Relaxed point defects in Sn2WO5 (P21/c)

Each is one defect in a periodic cell, named by the atoms that it adds and removes. Nearby atoms may have rearranged, and its site needn't be the most stable one. Unless it was free, the lattice is the bulk crystal's, which may come from another functional.

F in place of one O atom (FO79Sn32W16, atomic moments summing to 0.8 μB), loosely relaxed in r2SCAN+rVV10:
128
Lattice="4.3439 0 -9.6803 0 13.6506 0 11.5424 0 9.6133" pbc="T T T"
Sn 4.289 2.018 -8.646
O 6.374 10.124 -7.565
Sn 6.535 12.267 -7.477
O 4.493 3.213 -6.86
Sn 4.55 5.46 -6.794
O 5.889 7.67 -6.741
O 8.31 12.129 -6.323
O 3.828 0.796 -6.052
W 6.077 9.196 -5.868
O 4.298 9.792 -5.666
O 6.346 5.198 -5.634
O 7.927 9.322 -5.437
Sn 8.276 1.985 -5.187
W 4.079 2.295 -5.217
O 2.331 2.934 -4.985
O 6.318 11.23 -5.02
O 9.94 10.752 -4.737
O 5.949 2.352 -4.643
W 8.17 11.375 -4.51
Sn 4.063 11.631 -4.467
O 4.37 4.327 -4.288
O 5.95 8.448 -4.08
O 7.986 3.808 -4.025
W 6.218 4.453 -3.848
Sn 2.129 4.774 -3.778
Sn 10.102 4.782 -3.809
O 8.362 12.88 -3.663
O 3.931 1.54 -3.378
O 6.451 5.949 -2.954
Sn 7.728 8.201 -2.906
O 12.141 10.345 -2.754
O 7.823 10.433 -2.847
Sn 12.318 8.211 -2.659
O 4.206 10.364 -2.722
Sn 4.384 8.227 -2.631
Sn 5.833 1.386 -2.47
O 5.894 3.496 -2.16
Sn 2.328 1.294 -2.037
Sn 10.349 1.332 -1.988
O 2.293 3.537 -2.039
O 10.25 3.578 -2.05
O 3.624 12.807 -1.906
O 11.583 12.778 -1.946
O 6.155 8.389 -1.478
O 14.1 8.37 -1.516
O 1.67 5.991 -1.256
O 9.646 6.011 -1.246
W 11.829 11.273 -1.058
Sn 7.966 11.618 -1.066
W 3.887 11.297 -1.026
O 10.058 10.654 -0.853
F 4.211 1.566 -0.805
O 12.124 1.605 -0.812
O 2.116 10.665 -0.827
O 5.742 11.204 -0.606
O 13.688 11.176 -0.642
W 1.927 4.512 -0.387
W 9.88 4.518 -0.394
Sn 6.064 4.804 -0.441
Sn 13.99 4.801 -0.442
O 8.113 3.865 -0.179
O 12.098 9.245 -0.206
O 4.153 9.272 -0.174
O 0.174 3.829 -0.142
O 3.782 4.407 0.127
O 11.736 4.387 0.12
O 7.768 9.783 0.111
O 15.716 9.773 0.07
W 6.003 9.141 0.341
W 13.954 9.121 0.299
Sn 1.899 8.841 0.372
Sn 9.837 8.832 0.363
O 2.248 2.439 0.527
O 10.133 2.458 0.546
O 5.806 2.969 0.743
O 11.706 12.034 0.723
O 13.778 2.972 0.774
O 3.753 12.052 0.755
Sn 7.922 2.028 1.012
W 11.987 2.362 0.97
W 4.03 2.497 1.127
O 6.225 7.645 1.19
O 14.191 7.628 1.152
O 1.77 5.261 1.441
O 9.727 5.271 1.419
O 4.267 0.914 1.885
O 12.222 0.86 1.864
Sn 5.532 12.345 1.919
Sn 13.492 12.305 1.876
O 5.649 10.096 1.991
O 13.596 10.064 1.956
O 9.974 10.135 2.089
Sn 10.157 12.27 2.187
Sn 11.503 5.434 2.57
Sn 3.509 5.573 2.597
O 11.675 3.301 2.666
O 8.042 3.24 2.778
O 3.77 3.366 2.754
Sn 8.161 5.484 2.857
O 9.407 7.703 2.897
O 11.941 12.099 3.327
O 7.472 0.801 3.594
Sn 13.728 8.848 3.714
Sn 5.805 8.907 3.763
W 9.658 9.207 3.783
O 9.941 5.212 4.023
O 7.891 9.844 3.989
O 11.516 9.295 4.202
Sn 11.785 2.003 4.384
W 7.711 2.296 4.443
O 9.94 11.238 4.636
O 5.937 2.933 4.692
O 9.563 2.426 4.936
O 13.55 10.679 4.911
W 11.796 11.344 5.141
Sn 7.683 11.666 5.208
O 7.96 4.346 5.382
O 11.594 3.834 5.603
O 9.529 8.445 5.562
W 9.818 4.457 5.806
O 12.059 12.837 5.991
O 7.572 1.54 6.259
O 10.056 5.96 6.692
Sn 11.313 8.164 6.721
O 11.421 10.409 6.796
Sn 9.338 1.385 7.421
O 9.504 3.518 7.499
Sn 11.557 11.609 8.566

F in place of one O atom (FO79Sn32W16, charge +1), loosely relaxed in HSE06:
128
Lattice="4.3439 0 -9.6803 0 13.6506 0 11.5424 0 9.6133" pbc="T T T"
Sn 4.319 2.017 -8.681
O 6.348 10.098 -7.543
Sn 6.539 12.23 -7.473
O 4.442 3.128 -6.844
Sn 4.615 5.613 -6.83
O 5.777 7.677 -6.709
O 8.309 12.1 -6.331
F 3.855 0.817 -5.988
W 6.043 9.199 -5.845
O 6.342 5.18 -5.632
O 4.286 9.805 -5.636
O 7.897 9.296 -5.443
Sn 8.301 1.988 -5.325
W 4.138 2.503 -5.113
O 6.318 11.206 -5.027
O 2.373 2.995 -4.937
O 5.987 2.435 -4.681
O 9.917 10.718 -4.747
W 8.165 11.358 -4.519
Sn 4.055 11.625 -4.433
O 4.388 4.275 -4.291
O 8.047 3.837 -4.068
O 5.937 8.449 -4.074
W 6.33 4.442 -3.861
Sn 10.179 4.795 -3.809
Sn 2.064 4.82 -3.711
O 8.369 12.858 -3.693
O 3.972 1.49 -3.456
O 6.534 5.94 -2.992
Sn 7.726 8.208 -2.919
O 7.816 10.431 -2.862
Sn 12.322 8.217 -2.653
O 4.179 10.333 -2.705
O 12.125 10.344 -2.734
Sn 4.381 8.211 -2.616
Sn 5.745 1.38 -2.261
O 5.919 3.527 -2.203
Sn 2.412 1.295 -1.981
Sn 10.371 1.343 -1.99
O 2.275 3.565 -2.006
O 10.255 3.596 -2.042
O 3.664 12.766 -1.892
O 11.608 12.776 -1.916
O 6.156 8.363 -1.484
O 14.097 8.375 -1.514
O 1.696 5.983 -1.226
O 9.679 6.025 -1.24
W 11.827 11.268 -1.05
Sn 7.949 11.599 -1.076
W 3.884 11.259 -1.017
O 4.176 1.64 -0.828
O 12.13 1.638 -0.821
O 2.12 10.65 -0.808
O 10.064 10.658 -0.84
O 5.733 11.161 -0.597
O 13.68 11.167 -0.627
Sn 13.975 4.813 -0.457
W 1.933 4.504 -0.361
W 9.888 4.534 -0.4
Sn 6.057 4.815 -0.446
O 8.129 3.897 -0.175
O 4.155 9.237 -0.185
O 12.101 9.242 -0.207
O 0.181 3.875 -0.102
O 3.778 4.41 0.149
O 11.736 4.414 0.12
O 7.755 9.753 0.094
O 15.701 9.764 0.061
W 6.003 9.11 0.326
W 13.949 9.119 0.295
Sn 1.888 8.833 0.387
Sn 9.843 8.835 0.371
O 10.149 2.492 0.539
O 2.203 2.479 0.564
O 5.82 2.988 0.742
O 11.703 12.012 0.731
O 13.766 2.988 0.752
O 3.753 12.005 0.76
Sn 7.953 2.049 1.009
W 4.06 2.377 0.958
W 11.997 2.382 0.96
O 14.181 7.628 1.135
O 6.215 7.615 1.162
O 1.796 5.3 1.443
O 9.733 5.287 1.412
O 4.284 0.883 1.84
O 12.204 0.885 1.837
O 13.595 10.055 1.948
Sn 5.531 12.272 1.911
Sn 13.469 12.281 1.882
O 5.649 10.045 1.977
O 9.949 10.132 2.104
Sn 10.142 12.259 2.176
O 11.702 3.319 2.645
Sn 3.586 5.426 2.568
Sn 11.503 5.446 2.553
O 3.778 3.306 2.657
O 8.065 3.228 2.794
Sn 8.186 5.488 2.849
O 9.42 7.702 2.926
O 11.913 12.107 3.323
O 7.51 0.79 3.606
Sn 13.695 8.877 3.728
Sn 5.773 8.872 3.761
W 9.644 9.21 3.789
O 9.95 5.189 4.019
O 7.883 9.82 3.999
O 11.5 9.316 4.206
Sn 11.776 2.029 4.375
W 7.731 2.283 4.436
O 9.917 11.236 4.631
O 5.974 2.926 4.672
O 9.584 2.424 4.935
O 13.519 10.719 4.901
W 11.763 11.365 5.132
Sn 7.663 11.641 5.213
O 7.98 4.329 5.389
O 11.603 3.861 5.604
O 9.528 8.472 5.571
W 9.823 4.461 5.801
O 11.979 12.859 5.968
O 7.589 1.544 6.253
O 10.026 5.961 6.667
Sn 11.303 8.206 6.718
O 11.42 10.427 6.787
Sn 9.347 1.387 7.417
O 9.539 3.52 7.479
Sn 11.54 11.606 8.567

F in place of one O atom (FO79Sn32W16, atomic moments summing to 1 μB), loosely relaxed in HSE06:
128
Lattice="4.3439 0 -9.6803 0 13.6506 0 11.5424 0 9.6133" pbc="T T T"
Sn 4.342 2.011 -8.676
O 6.347 10.109 -7.543
Sn 6.542 12.242 -7.469
O 4.487 3.139 -6.877
Sn 4.628 5.58 -6.816
O 5.772 7.687 -6.718
O 8.311 12.099 -6.327
F 3.797 0.805 -6.085
W 6.04 9.2 -5.85
O 6.363 5.187 -5.63
O 4.284 9.816 -5.641
O 7.896 9.294 -5.449
Sn 8.245 1.993 -5.297
W 4.155 2.511 -5.147
O 6.319 11.208 -5.024
O 2.29 2.959 -4.901
O 9.919 10.71 -4.748
O 6.074 2.418 -4.579
W 8.166 11.345 -4.514
Sn 4.055 11.643 -4.435
O 4.398 4.289 -4.291
O 8.072 3.867 -4.064
O 5.929 8.446 -4.078
W 6.328 4.425 -3.864
Sn 2.092 4.779 -3.792
Sn 10.169 4.801 -3.819
O 8.376 12.842 -3.684
O 3.984 1.501 -3.456
O 6.525 5.934 -2.983
Sn 7.707 8.162 -2.923
O 7.819 10.413 -2.865
O 4.18 10.334 -2.709
O 12.123 10.34 -2.734
Sn 4.374 8.209 -2.614
Sn 12.321 8.212 -2.65
Sn 5.763 1.401 -2.318
O 5.933 3.544 -2.176
Sn 2.43 1.35 -2.031
Sn 10.355 1.363 -1.982
O 2.286 3.607 -2.011
O 10.251 3.607 -2.04
O 3.657 12.76 -1.893
O 11.604 12.769 -1.914
O 6.152 8.359 -1.483
O 14.095 8.369 -1.511
O 1.691 6.022 -1.186
O 9.679 6.033 -1.221
Sn 7.943 11.597 -1.088
W 3.881 11.26 -1.021
W 11.826 11.266 -1.047
O 12.122 1.642 -0.826
O 4.175 1.658 -0.838
O 2.117 10.646 -0.814
O 10.063 10.654 -0.84
O 5.732 11.16 -0.604
O 13.679 11.162 -0.632
Sn 13.986 4.808 -0.45
W 1.933 4.523 -0.366
W 9.889 4.535 -0.391
Sn 6.051 4.817 -0.44
O 8.133 3.899 -0.167
O 4.154 9.232 -0.186
O 12.1 9.238 -0.206
O 0.183 3.885 -0.116
O 11.736 4.414 0.124
O 7.754 9.755 0.093
O 15.7 9.761 0.064
O 3.781 4.412 0.153
W 6.002 9.116 0.326
W 13.948 9.121 0.299
Sn 1.89 8.831 0.393
Sn 9.839 8.838 0.375
O 10.151 2.493 0.54
O 2.199 2.487 0.563
O 13.767 2.984 0.748
O 11.703 12.007 0.734
O 5.82 2.988 0.754
O 3.751 11.997 0.76
W 4.056 2.367 0.941
Sn 7.938 2.054 1.013
W 12.001 2.38 0.961
O 14.18 7.63 1.14
O 6.219 7.626 1.168
O 9.738 5.282 1.424
O 1.806 5.297 1.453
O 4.274 0.863 1.813
O 12.215 0.87 1.82
O 13.593 10.057 1.948
Sn 5.524 12.295 1.911
Sn 13.473 12.302 1.887
O 5.647 10.052 1.975
O 9.948 10.137 2.107
Sn 10.147 12.267 2.185
O 11.709 3.303 2.645
Sn 3.6 5.396 2.566
Sn 11.509 5.427 2.564
O 3.767 3.283 2.657
O 8.062 3.234 2.794
Sn 8.183 5.473 2.859
O 9.426 7.707 2.922
O 11.918 12.108 3.329
O 7.505 0.799 3.61
Sn 13.702 8.878 3.727
Sn 5.77 8.87 3.751
W 9.647 9.21 3.792
O 9.953 5.189 4.021
O 7.883 9.818 3.999
O 11.502 9.314 4.205
Sn 11.869 2.007 4.39
W 7.721 2.295 4.444
O 9.918 11.235 4.634
O 5.974 2.947 4.679
O 13.522 10.717 4.905
O 9.554 2.434 4.965
W 11.766 11.356 5.138
Sn 7.661 11.638 5.214
O 7.974 4.35 5.38
O 11.582 3.842 5.613
O 9.528 8.467 5.572
W 9.822 4.451 5.803
O 11.983 12.845 5.98
O 7.561 1.543 6.259
O 10.038 5.958 6.67
Sn 11.301 8.176 6.724
O 11.419 10.415 6.786
Sn 9.332 1.396 7.401
O 9.518 3.526 7.489
Sn 11.543 11.601 8.56
